Relaxed structures from a DFT study of V on Si's site at the 90° Shockley partial in Si (Fd-3m)

They can include metastable forms and reference structures, such as a clean host or a free molecule. Learned potentials proposed many of the starting structures, and made any amorphous part.

The defect in the dipole's cell (Si575V, charge -1, net moment 2 μB), relaxed in r2SCAN:
576
Lattice="18.8602 -18.9094 0.0129 21.0645 18.9094 -0.0214 0 0 15.3992" pbc="T T T"
Si 19.635 -16.151 0.035
Si 21.824 -15.35 0.029
Si 15.063 -12.998 0.028
Si 21.735 -12.993 0.019
Si 17.286 -12.204 0.027
Si 23.92 -12.165 0.012
Si 10.549 -9.87 0.027
Si 17.261 -9.838 0.017
Si 23.897 -9.824 0.004
Si 12.784 -9.053 0.006
Si 19.487 -9.052 0.012
Si 19.523 -6.691 0.008
Si 8.257 -5.885 0.017
Si 15.071 -5.895 0.007
Si 21.752 -5.901 0
Si 34.777 -3.611 0.031
Si 8.183 -3.511 0.006
Si 15.171 -3.529 0.003
Si 21.864 -3.541 -0.003
Si 3.673 -2.759 0.032
Si 17.446 -2.756 -0.001
Si 30.54 -2.703 0.014
Si 17.747 -0.406 0.007
Si 36.601 -0.434 0.043
Si 20.266 2.747 -0.002
Si 33.99 2.707 0.038
Si 7.339 2.79 0.006
Si 13.746 2.894 0.014
Si 29.352 3.422 0.039
Si 22.518 3.539 -0.003
Si 36.206 3.546 0.021
Si 15.956 3.605 0.001
Si 29.364 5.817 0.025
Si 16.015 5.941 0.004
Si 22.621 5.899 -0.001
Si 31.609 6.638 0.019
Si 18.226 6.711 -0.001
Si 24.866 6.673 0.003
Si 24.893 9.041 0.004
Si 18.244 9.058 0.005
Si 13.844 9.832 0.017
Si 20.453 9.849 0.001
Si 27.128 9.825 0.018
Si 13.807 12.165 0.041
Si 20.415 12.205 0.006
Si 27.101 12.202 0.008
Si 15.997 12.958 0.008
Si 22.625 12.993 0.004
Si 22.528 15.352 0.009
Si 18.08 16.125 0.018
Si 3.343 -0.4 0.097
Si 1.076 0.396 0.054
Si 7.628 0.427 0.08
Si 34.348 0.356 0.066
Si 13.35 0.612 0.261
V 31.799 -0.626 0.419
Si 11.137 0.616 1.257
Si 11.72 -3.425 1.809
Si 27.797 -0.454 1.838
Si 23.344 0.383 1.843
Si 10.579 2.867 1.76
Si 18.422 -12.987 1.948
Si 25.026 -12.957 1.923
Si 20.629 -12.197 1.941
Si 13.896 -9.859 1.938
Si 20.6 -9.84 1.934
Si 27.192 -9.812 1.898
Si 16.135 -9.059 1.944
Si 29.409 -9.078 1.914
Si 22.808 -9.041 1.93
Si 29.408 -6.755 1.91
Si 16.17 -6.683 1.942
Si 22.842 -6.69 1.923
Si 9.434 -6.638 1.937
Si 18.418 -5.905 1.934
Si 25.058 -5.908 1.91
Si 11.686 -5.824 1.874
Si 25.164 -3.557 1.907
Si 18.526 -3.542 1.934
Si 20.779 -2.751 1.919
Si 27.382 -2.788 1.915
Si 14.058 -2.701 1.907
Si 21.066 -0.4 1.9
Si 37.691 0.405 1.942
Si 23.635 2.734 1.905
Si 4.074 2.762 1.944
Si 16.97 2.755 1.93
Si 19.197 3.546 1.925
Si 25.932 3.477 1.898
Si 6.226 3.61 1.91
Si 12.713 3.731 1.918
Si 32.73 5.793 1.942
Si 19.298 5.901 1.924
Si 25.995 5.857 1.913
Si 12.734 6.038 1.925
Si 14.949 6.742 1.928
Si 21.523 6.696 1.922
Si 8.344 6.773 1.858
Si 28.267 9.024 1.941
Si 14.949 9.07 1.936
Si 21.554 9.056 1.927
Si 23.779 9.844 1.927
Si 17.148 9.851 1.929
Si 17.107 12.194 1.933
Si 23.751 12.21 1.931
Si 19.3 12.99 1.932
Si 25.975 13.008 1.933
Si 19.202 15.342 1.939
Si 21.388 16.144 1.932
Si 21.067 18.503 1.942
Si 16.315 -16.141 1.96
Si 18.518 -15.345 1.96
Si 13.899 -12.25 1.953
Si 9.431 -9.043 1.951
Si 31.582 -5.924 1.976
Si 31.509 -3.57 1.978
Si 4.829 -3.535 1.96
Si 33.707 -2.807 1.962
Si 7.053 -2.707 1.964
Si 14.532 -0.373 2.006
Si 4.475 0.414 2.016
Si 16.751 0.401 1.954
Si 30.43 2.545 1.985
Si 32.731 3.378 1.957
Si 28.255 6.623 1.958
Si 33.415 -0.461 2.145
Si 6.788 -0.34 2.116
Si 30.122 0.15 2.16
Si 11.233 -0.341 3.466
Si 26.597 0.341 3.697
Si 9.468 3.684 3.695
Si 26.091 -9.067 3.831
Si 26.099 -6.74 3.836
Si 12.792 -6.632 3.83
Si 28.313 -6.034 3.836
Si 21.754 -5.9 3.846
Si 28.338 -3.728 3.835
Si 21.864 -3.545 3.838
Si 24.094 -2.757 3.824
Si 10.657 -2.648 3.757
Si 24.356 -0.406 3.786
Si 20.279 2.746 3.844
Si 27.015 2.675 3.848
Si 13.686 2.782 3.823
Si 22.532 3.536 3.829
Si 15.903 3.554 3.85
Si 22.632 5.9 3.839
Si 9.451 6.01 3.76
Si 18.208 6.689 3.847
Si 24.88 6.677 3.834
Si 11.643 6.779 3.844
Si 18.234 9.04 3.848
Si 11.638 9.1 3.845
Si 24.91 9.055 3.844
Si 19.643 -16.144 3.886
Si 21.829 -15.342 3.881
Si 15.081 -12.989 3.874
Si 21.734 -12.991 3.867
Si 17.3 -12.199 3.873
Si 23.926 -12.193 3.858
Si 10.547 -9.875 3.871
Si 23.893 -9.85 3.851
Si 17.27 -9.838 3.864
Si 19.494 -9.053 3.859
Si 12.775 -9.032 3.854
Si 19.529 -6.694 3.853
Si 15.055 -5.87 3.865
Si 8.32 -5.804 3.87
Si 34.797 -3.596 3.884
Si 15.13 -3.493 3.868
Si 8.307 -3.388 3.862
Si 3.65 -2.764 3.876
Si 17.425 -2.743 3.859
Si 3.325 -0.404 3.884
Si 17.73 -0.394 3.912
Si 36.712 -0.402 3.902
Si 1.09 0.404 3.871
Si 13.432 0.425 3.899
Si 20.004 0.394 3.855
Si 34.017 2.755 3.876
Si 7.294 2.893 3.861
Si 29.357 3.372 3.923
Si 36.235 3.561 3.865
Si 29.367 5.786 3.899
Si 15.992 5.906 3.851
Si 31.609 6.63 3.864
Si 13.849 9.845 3.856
Si 20.443 9.838 3.852
Si 27.15 9.858 3.855
Si 13.823 12.177 3.866
Si 20.408 12.195 3.855
Si 27.144 12.251 3.852
Si 16.013 12.97 3.864
Si 22.615 12.986 3.854
Si 22.513 15.344 3.857
Si 18.102 16.143 3.868
Si 30.469 -2.856 3.986
Si 34.497 0.43 3.953
Si 7.698 0.602 4.132
Si 29.945 -0.596 4.468
Si 9.904 0.607 5.128
Si 27.736 -0.604 5.49
Si 10.445 2.851 5.628
Si 11.709 -3.434 5.742
Si 27.314 -2.884 5.739
Si 23.327 0.397 5.729
Si 25.89 3.514 5.749
Si 12.659 3.584 5.75
Si 8.357 6.749 5.711
Si 16.313 -16.143 5.821
Si 18.518 -15.348 5.815
Si 18.42 -12.99 5.803
Si 25.023 -12.944 5.797
Si 13.942 -12.202 5.798
Si 20.627 -12.202 5.796
Si 13.916 -9.828 5.779
Si 20.592 -9.847 5.787
Si 27.196 -9.827 5.751
Si 22.8 -9.055 5.776
Si 29.401 -9.061 5.783
Si 9.428 -9.049 5.795
Si 16.152 -9.045 5.787
Si 16.183 -6.678 5.779
Si 22.824 -6.709 5.773
Si 29.4 -6.739 5.784
Si 9.432 -6.647 5.792
Si 31.605 -5.993 5.822
Si 18.429 -5.903 5.777
Si 25.035 -5.937 5.761
Si 11.679 -5.832 5.768
Si 25.104 -3.6 5.758
Si 4.813 -3.549 5.791
Si 18.539 -3.545 5.771
Si 20.79 -2.75 5.764
Si 33.709 -2.793 5.804
Si 7.023 -2.708 5.779
Si 14.019 -2.696 5.816
Si 21.082 -0.401 5.767
Si 33.453 -0.427 5.829
Si 4.307 0.406 5.842
Si 16.594 0.405 5.836
Si 37.777 0.415 5.814
Si 16.958 2.747 5.775
Si 23.613 2.748 5.76
Si 4.076 2.772 5.795
Si 19.193 3.537 5.765
Si 32.86 3.517 5.819
Si 6.234 3.629 5.806
Si 12.703 5.93 5.754
Si 19.297 5.896 5.769
Si 25.978 5.882 5.765
Si 32.784 5.888 5.793
Si 14.914 6.704 5.771
Si 21.525 6.686 5.765
Si 28.236 6.65 5.789
Si 14.93 9.047 5.778
Si 21.554 9.047 5.772
Si 28.259 9.04 5.782
Si 17.141 9.821 5.773
Si 23.779 9.832 5.77
Si 17.115 12.165 5.775
Si 23.747 12.198 5.774
Si 19.304 12.984 5.783
Si 25.967 12.996 5.775
Si 19.212 15.34 5.789
Si 21.401 16.145 5.789
Si 21.151 18.513 5.807
Si 31.576 -3.671 5.861
Si 6.519 -0.373 5.893
Si 14.27 -0.335 5.943
Si 30.642 2.667 5.866
Si 31.246 0.359 6.151
Si 9.809 -0.374 7.315
Si 26.764 0.329 7.487
Si 10.406 -2.681 7.6
Si 24.449 -0.409 7.611
Si 27.024 2.689 7.645
Si 9.463 3.674 7.588
Si 9.441 5.997 7.637
Si 19.644 -16.148 7.744
Si 21.83 -15.346 7.734
Si 15.071 -12.994 7.731
Si 21.74 -12.989 7.721
Si 17.293 -12.2 7.728
Si 23.924 -12.161 7.714
Si 10.547 -9.863 7.725
Si 17.263 -9.835 7.718
Si 23.9 -9.819 7.705
Si 12.784 -9.051 7.705
Si 19.489 -9.051 7.712
Si 26.108 -9.037 7.677
Si 12.814 -6.665 7.679
Si 19.522 -6.69 7.707
Si 26.13 -6.698 7.686
Si 8.256 -5.883 7.715
Si 15.071 -5.895 7.706
Si 21.749 -5.9 7.698
Si 28.342 -5.931 7.704
Si 28.385 -3.585 7.705
Si 34.805 -3.634 7.704
Si 8.182 -3.51 7.706
Si 15.17 -3.528 7.702
Si 21.857 -3.541 7.695
Si 3.675 -2.759 7.736
Si 17.445 -2.755 7.696
Si 24.092 -2.752 7.679
Si 17.748 -0.406 7.702
Si 36.726 -0.41 7.727
Si 19.99 0.397 7.675
Si 34.513 0.37 7.728
Si 20.265 2.747 7.693
Si 34.015 2.708 7.749
Si 7.338 2.789 7.706
Si 13.746 2.893 7.71
Si 29.334 3.431 7.716
Si 22.516 3.539 7.686
Si 15.956 3.604 7.696
Si 36.224 3.551 7.733
Si 29.359 5.829 7.709
Si 16.016 5.939 7.694
Si 22.619 5.899 7.694
Si 31.606 6.646 7.711
Si 11.646 6.738 7.675
Si 18.228 6.708 7.695
Si 24.864 6.673 7.692
Si 24.891 9.042 7.699
Si 11.643 9.06 7.678
Si 18.246 9.054 7.7
Si 13.85 9.822 7.711
Si 20.455 9.846 7.699
Si 27.126 9.829 7.706
Si 13.825 12.153 7.736
Si 20.419 12.202 7.707
Si 27.099 12.205 7.703
Si 16.018 12.94 7.696
Si 22.628 12.991 7.705
Si 22.531 15.35 7.713
Si 18.101 16.133 7.714
Si 30.6 -2.86 7.827
Si 3.357 -0.398 7.816
Si 1.101 0.4 7.792
Si 7.623 0.426 7.782
Si 13.351 0.611 7.959
Si 31.137 -0.616 8.335
Si 11.137 0.614 8.954
Si 11.72 -3.423 9.508
Si 33.301 -0.615 9.459
Si 27.582 -0.426 9.53
Si 23.319 0.389 9.541
Si 10.58 2.865 9.459
Si 25.023 -12.962 9.624
Si 20.626 -12.2 9.643
Si 13.891 -9.863 9.638
Si 20.596 -9.843 9.634
Si 27.186 -9.823 9.598
Si 16.131 -9.063 9.644
Si 29.403 -9.101 9.614
Si 9.429 -9.038 9.649
Si 22.804 -9.043 9.63
Si 29.397 -6.783 9.614
Si 16.167 -6.686 9.642
Si 22.834 -6.692 9.623
Si 9.434 -6.635 9.636
Si 18.414 -5.907 9.634
Si 25.049 -5.91 9.611
Si 11.686 -5.822 9.573
Si 25.14 -3.557 9.607
Si 18.52 -3.543 9.632
Si 33.74 -2.906 9.648
Si 20.771 -2.752 9.616
Si 27.356 -2.786 9.631
Si 14.06 -2.699 9.607
Si 21.049 -0.4 9.598
Si 23.62 2.739 9.602
Si 4.075 2.759 9.649
Si 16.971 2.757 9.628
Si 19.199 3.545 9.624
Si 25.911 3.49 9.592
Si 6.226 3.606 9.612
Si 12.714 3.727 9.616
Si 32.715 5.798 9.636
Si 19.298 5.902 9.623
Si 25.986 5.868 9.609
Si 12.736 6.033 9.622
Si 28.243 6.645 9.641
Si 14.953 6.73 9.622
Si 21.525 6.693 9.622
Si 8.341 6.764 9.558
Si 28.261 9.038 9.63
Si 14.956 9.054 9.629
Si 21.554 9.054 9.628
Si 17.153 9.841 9.626
Si 23.78 9.841 9.626
Si 17.115 12.182 9.631
Si 23.752 12.207 9.633
Si 19.304 12.987 9.633
Si 25.976 13.005 9.634
Si 19.202 15.339 9.64
Si 21.388 16.141 9.638
Si 16.315 -16.151 9.673
Si 18.517 -15.349 9.666
Si 18.419 -12.991 9.651
Si 13.891 -12.256 9.652
Si 31.592 -6.026 9.698
Si 4.829 -3.538 9.663
Si 7.053 -2.708 9.666
Si 14.536 -0.372 9.705
Si 4.478 0.412 9.733
Si 16.756 0.402 9.652
Si 37.676 0.394 9.692
Si 30.367 2.65 9.705
Si 32.721 3.38 9.653
Si 21.059 18.499 9.673
Si 31.569 -3.705 9.759
Si 6.791 -0.342 9.823
Si 29.77 0.343 9.939
Si 11.236 -0.342 11.165
Si 26.509 0.371 11.439
Si 9.469 3.679 11.395
Si 26.087 -9.073 11.53
Si 26.09 -6.746 11.535
Si 12.792 -6.63 11.529
Si 28.305 -6.044 11.533
Si 21.744 -5.906 11.547
Si 28.331 -3.736 11.535
Si 21.848 -3.55 11.537
Si 24.072 -2.759 11.527
Si 10.659 -2.648 11.457
Si 24.294 -0.403 11.502
Si 34.155 0.31 11.526
Si 20.278 2.747 11.546
Si 13.688 2.783 11.524
Si 22.53 3.536 11.535
Si 22.631 5.9 11.542
Si 9.45 6.003 11.46
Si 18.209 6.689 11.549
Si 24.879 6.678 11.539
Si 11.642 6.767 11.543
Si 11.637 9.084 11.546
Si 24.91 9.055 11.546
Si 19.64 -16.151 11.591
Si 21.826 -15.347 11.583
Si 15.052 -13.021 11.574
Si 21.73 -12.996 11.569
Si 17.278 -12.221 11.572
Si 23.923 -12.198 11.558
Si 10.545 -9.87 11.57
Si 17.258 -9.854 11.564
Si 23.888 -9.854 11.551
Si 19.484 -9.064 11.559
Si 12.774 -9.03 11.554
Si 19.52 -6.703 11.553
Si 15.055 -5.869 11.565
Si 8.321 -5.805 11.571
Si 34.803 -3.631 11.597
Si 15.13 -3.491 11.568
Si 8.309 -3.39 11.562
Si 3.647 -2.769 11.58
Si 17.425 -2.742 11.561
Si 3.315 -0.41 11.598
Si 17.732 -0.392 11.615
Si 36.501 -0.428 11.562
Si 1.073 0.397 11.595
Si 13.435 0.425 11.598
Si 20.006 0.395 11.564
Si 26.975 2.702 11.552
Si 33.958 2.69 11.566
Si 7.296 2.889 11.562
Si 29.297 3.462 11.631
Si 36.188 3.518 11.561
Si 15.906 3.553 11.551
Si 29.341 5.845 11.592
Si 15.994 5.905 11.552
Si 31.601 6.636 11.564
Si 18.233 9.041 11.553
Si 13.859 9.796 11.558
Si 20.443 9.837 11.554
Si 27.149 9.857 11.556
Si 13.84 12.111 11.582
Si 20.406 12.194 11.56
Si 27.144 12.25 11.553
Si 16.014 12.94 11.563
Si 22.614 12.983 11.557
Si 22.509 15.341 11.561
Si 18.087 16.14 11.565
Si 30.475 -2.893 11.691
Si 7.706 0.6 11.834
Si 29.885 -0.632 12.098
Si 9.91 0.606 12.829
Si 27.697 -0.628 13.169
Si 10.447 2.851 13.329
Si 27.189 -9.837 13.45
Si 11.71 -3.434 13.442
Si 27.292 -2.908 13.438
Si 8.353 6.741 13.409
Si 16.282 -16.162 13.513
Si 18.494 -15.365 13.51
Si 18.405 -13.004 13.501
Si 25.02 -12.949 13.496
Si 13.929 -12.21 13.495
Si 20.615 -12.213 13.494
Si 20.584 -9.856 13.486
Si 13.911 -9.833 13.477
Si 9.429 -9.05 13.498
Si 22.792 -9.063 13.475
Si 29.394 -9.077 13.479
Si 16.147 -9.049 13.486
Si 29.389 -6.761 13.479
Si 16.182 -6.681 13.479
Si 22.816 -6.717 13.472
Si 9.433 -6.648 13.493
Si 31.595 -6.038 13.502
Si 18.427 -5.905 13.478
Si 25.025 -5.947 13.46
Si 11.68 -5.831 13.468
Si 4.814 -3.554 13.492
Si 25.084 -3.611 13.452
Si 18.537 -3.546 13.473
Si 20.789 -2.751 13.469
Si 33.673 -2.848 13.503
Si 7.024 -2.711 13.479
Si 14.02 -2.695 13.517
Si 21.081 -0.402 13.482
Si 4.315 0.405 13.539
Si 16.595 0.407 13.539
Si 23.326 0.397 13.466
Si 37.621 0.38 13.488
Si 16.958 2.749 13.478
Si 23.609 2.748 13.471
Si 30.579 2.72 13.52
Si 4.076 2.769 13.494
Si 19.194 3.538 13.469
Si 25.884 3.517 13.474
Si 32.824 3.5 13.504
Si 6.233 3.626 13.505
Si 12.661 3.584 13.451
Si 12.704 5.929 13.457
Si 19.297 5.897 13.472
Si 25.976 5.886 13.475
Si 32.771 5.875 13.49
Si 14.916 6.696 13.478
Si 21.525 6.686 13.469
Si 28.232 6.66 13.51
Si 14.933 9.036 13.492
Si 21.553 9.047 13.475
Si 28.257 9.045 13.49
Si 17.138 9.824 13.48
Si 23.78 9.831 13.474
Si 17.105 12.168 13.49
Si 23.747 12.196 13.476
Si 19.293 12.987 13.484
Si 25.969 12.991 13.477
Si 19.198 15.345 13.49
Si 21.387 16.145 13.489
Si 21.054 18.504 13.494
Si 31.542 -3.733 13.579
Si 33.253 -0.513 13.562
Si 6.525 -0.376 13.593
Si 14.271 -0.333 13.644
Si 30.934 0.402 13.854
Si 9.813 -0.374 15.015
Si 26.843 0.304 15.227
Si 10.407 -2.682 15.3
Si 24.499 -0.414 15.327
Si 9.464 3.675 15.288
Si 9.441 5.998 15.338
Si 26.103 -9.042 15.375
Si 12.815 -6.667 15.379
Si 26.128 -6.705 15.382
Si 28.335 -5.936 15.395
Si 28.399 -3.599 15.383
Si 24.101 -2.754 15.384
Si 19.989 0.396 15.385
Si 27.048 2.674 15.352
Si 11.645 6.741 15.376
Si 11.641 9.063 15.38
